Relaxed point defects in Cu2ZnSnSe4 (I-4)

Each is one defect in a periodic cell, named by the atoms that it adds and removes. Nearby atoms may have rearranged, and its site needn't be the most stable one. Unless it was free, the lattice is the bulk crystal's, which may come from another functional.

One Cu vacancy (Cu11Se24Sn6Zn6), relaxed in r2SCAN:
47
Lattice="2.849 -8.5471 -5.691 2.849 8.5471 -5.691 8.5471 -2.849 5.691" pbc="T T T"
Cu 5.66 -2.816 -8.572
Se 4.235 -4.181 -7.18
Se 7.179 -1.518 -7.19
Se 4.218 1.521 -7.182
Sn 5.665 -5.722 -5.66
Cu 2.853 -2.868 -5.695
Cu 8.558 -2.838 -5.706
Sn 5.697 -0.004 -5.707
Se 4.15 -7.219 -4.27
Se 12.945 -4.18 -4.268
Se 7.223 -4.217 -4.229
Se 4.171 -1.473 -4.215
Se 9.885 -1.467 -4.219
Se 7.212 1.476 -4.215
Se 4.181 4.236 -4.221
Zn 5.683 -8.501 -2.885
Cu 2.89 -5.736 -2.879
Cu 8.546 -5.699 -2.85
Zn 5.695 -2.859 -2.851
Zn 11.42 -2.89 -2.882
Cu 2.811 -0.04 -2.82
Cu 8.549 0.004 -2.848
Zn 5.69 2.861 -2.841
Se 7.071 -7.024 -1.474
Se 4.323 -4.378 -1.48
Se 10.024 -4.371 -1.477
Se 7.068 -1.329 -1.48
Se 4.309 1.335 -1.484
Se 10.016 1.337 -1.477
Se 7.087 4.367 -1.481
Se 10.065 -10.097 -1.43
Se 1.331 -1.305 -1.432
Sn 8.575 -8.573 -0.042
Cu 5.703 -5.692 0.007
Sn 8.547 -2.851 0.009
Sn 2.829 -2.82 -0.042
Cu 5.679 0 -0.006
Cu 11.395 0.004 -0.002
Sn 8.573 2.874 0.037
Se 10.067 -7.09 1.473
Se 7.031 -4.327 1.493
Se 4.366 -1.385 1.477
Se 10.065 -1.368 1.485
Se 7.02 1.371 1.467
Zn 8.597 -5.685 2.869
Cu 5.732 -2.807 2.871
Zn 8.5 -0.019 2.875
